Relaxed crystal structures

ThCu2P2 (Pnma), relaxed in r2SCAN:
{"group": "Pnma", "cell": {"a": 9.003, "b": 3.871, "c": 9.813}, "sites": [["Th", "4c", 0.2495, 0.25, 0.3146], ["Cu", "4c", 0.0549, 0.25, 0.5976], ["Cu", "4c", 0.0716, 0.25, 0.0476], ["P", "4c", 0.4758, 0.25, 0.6801], ["P", "4c", 0.327, 0.25, 0.0275]]}

ZnGe2P2 (I41/amd), relaxed in r2SCAN:
{"group": "I4_1/amd", "origin": 1, "cell": {"a": 3.871, "c": 27.446}, "sites": [["Zn", "4a", 0, 0, 0], ["P", "8e", 0, 0, 0.2015], ["Ge", "8e", 0, 0, 0.4013]]}

ZnGe2P2 (P1), relaxed in r2SCAN:
{"group": "P1", "cell": {"a": 5.487, "b": 6.691, "c": 6.713, "alpha": 80.02, "beta": 65.95, "gamma": 65.71}, "sites": [["Zn", "1a", 0, 0, 0], ["Zn", "1a", 0.591, 0.599, 0.1855], ["Ge", "1a", 0.2096, 0.1967, 0.4014], ["Ge", "1a", 0.824, 0.801, 0.598], ["Ge", "1a", 0.3986, 0.4024, 0.8011], ["Ge", "1a", 0.7517, 0.5065, 0.4868], ["P", "1a", 0.1554, 0.9062, 0.2978], ["P", "1a", 0.3641, 0.0942, 0.7015], ["P", "1a", 0.9516, 0.6992, 0.9037], ["P", "1a", 0.5467, 0.2941, 0.0962]]}

ZnGe2P2 (P1), relaxed in r2SCAN:
{"group": "P1", "cell": {"a": 5.494, "b": 6.682, "c": 12.253, "alpha": 89.6, "beta": 89.96, "gamma": 65.68}, "sites": [["Zn", "1a", 0, 0, 0], ["Zn", "1a", 0.7008, 0.5987, 0.0999], ["Zn", "1a", 0.7998, 0.4023, 0.3948], ["Zn", "1a", 0.4873, 0.0067, 0.4873], ["Ge", "1a", 0.4028, 0.201, 0.1964], ["Ge", "1a", 0.1005, 0.8003, 0.2948], ["Ge", "1a", 0.2076, 0.6, 0.5918], ["Ge", "1a", 0.939, 0.2002, 0.6967], ["Ge", "1a", 0.6283, 0.8113, 0.7986], ["Ge", "1a", 0.3011, 0.4067, 0.8996], ["Ge", "1a", 0.8029, 0.9156, 0.6363], ["Ge", "1a", 0.5209, 0.5052, 0.7466], ["P", "1a", 0.3029, 0.9034, 0.1484], ["P", "1a", 0.0085, 0.4991, 0.2465], ["P", "1a", 0.7042, 0.1001, 0.3422], ["P", "1a", 0.3984, 0.7014, 0.4418], ["P", "1a", 0.1043, 0.3079, 0.5431], ["P", "1a", 0.2188, 0.0992, 0.8531], ["P", "1a", 0.9043, 0.6988, 0.9523], ["P", "1a", 0.597, 0.3008, 0.0474]]}

CdGe2P2 (P1), relaxed in r2SCAN:
{"group": "P1", "cell": {"a": 5.723, "b": 6.836, "c": 12.735, "alpha": 88.19, "beta": 89.97, "gamma": 65.12}, "sites": [["Cd", "1a", 0, 0, 0], ["Cd", "1a", 0.6971, 0.5987, 0.1011], ["Cd", "1a", 0.7932, 0.4114, 0.399], ["Cd", "1a", 0.4822, 0.0191, 0.4918], ["Ge", "1a", 0.3975, 0.2064, 0.1967], ["Ge", "1a", 0.0961, 0.8062, 0.2986], ["Ge", "1a", 0.2014, 0.612, 0.6015], ["Ge", "1a", 0.9376, 0.2114, 0.7053], ["Ge", "1a", 0.6295, 0.8164, 0.794], ["Ge", "1a", 0.2989, 0.4108, 0.8946], ["Ge", "1a", 0.8163, 0.9292, 0.6442], ["Ge", "1a", 0.523, 0.5134, 0.7489], ["P", "1a", 0.2931, 0.9178, 0.162], ["P", "1a", 0.0319, 0.5049, 0.2489], ["P", "1a", 0.7039, 0.0976, 0.3324], ["P", "1a", 0.3623, 0.7112, 0.4485], ["P", "1a", 0.0896, 0.3331, 0.5604], ["P", "1a", 0.2356, 0.1041, 0.8488], ["P", "1a", 0.9053, 0.688, 0.9402], ["P", "1a", 0.5635, 0.3029, 0.0451]]}
